Relaxed crystal structures

Na3N (Fm-3m), relaxed in r2SCAN:
{"group": "Fm-3m", "cell": {"a": 6.106}, "sites": [["N", "4a", 0, 0, 0], ["Na", "4b", 0.5, 0.5, 0.5], ["Na", "8c", 0.25, 0.25, 0.25]]}

KNa2N (Fm-3m), relaxed in r2SCAN:
{"group": "Fm-3m", "cell": {"a": 6.387}, "sites": [["N", "4a", 0, 0, 0], ["K", "4b", 0.5, 0.5, 0.5], ["Na", "8c", 0.25, 0.25, 0.25]]}

Li2TlN (Fm-3m), relaxed in r2SCAN:
{"group": "Fm-3m", "cell": {"a": 6.01}, "sites": [["N", "4a", 0, 0, 0], ["Tl", "4b", 0.5, 0.5, 0.5], ["Li", "8c", 0.25, 0.25, 0.25]]}

K2NaN (Fm-3m), relaxed in r2SCAN:
{"group": "Fm-3m", "cell": {"a": 6.994}, "sites": [["N", "4a", 0, 0, 0], ["Na", "4b", 0.5, 0.5, 0.5], ["K", "8c", 0.25, 0.25, 0.25]]}

Na2LiN (Fm-3m), relaxed in r2SCAN:
{"group": "Fm-3m", "cell": {"a": 5.916}, "sites": [["N", "4a", 0, 0, 0], ["Li", "4b", 0.5, 0.5, 0.5], ["Na", "8c", 0.25, 0.25, 0.25]]}
